Relaxed surfaces of NbP3Si2As (R3m)

Miller indices refer to the conventional cell with roughly a = 3.6 Å, c = 38.0 Å. A slab's termination, or an adsorbate's site, needn't be the most stable one. Unless it was free, the lattice is the bulk crystal's, which may come from another functional.

A (0001) slab (1 As, 1 Nb, 3 P and 2 Si atoms, net moment 0.8 μB), relaxed in r2SCAN+rVV10 with the first 3 atoms held:
7
Lattice="3.5737 0 0 -1.7869 3.0949 0 0 0 24.197" pbc="T T F"
P 0 2.063 10.57
Nb 1.787 1.032 12.03
P 0 2.063 13.492
P 0 0 7.39
Si 0 2.063 8.347
Si 0 2.063 15.711
As 0 0 16.807
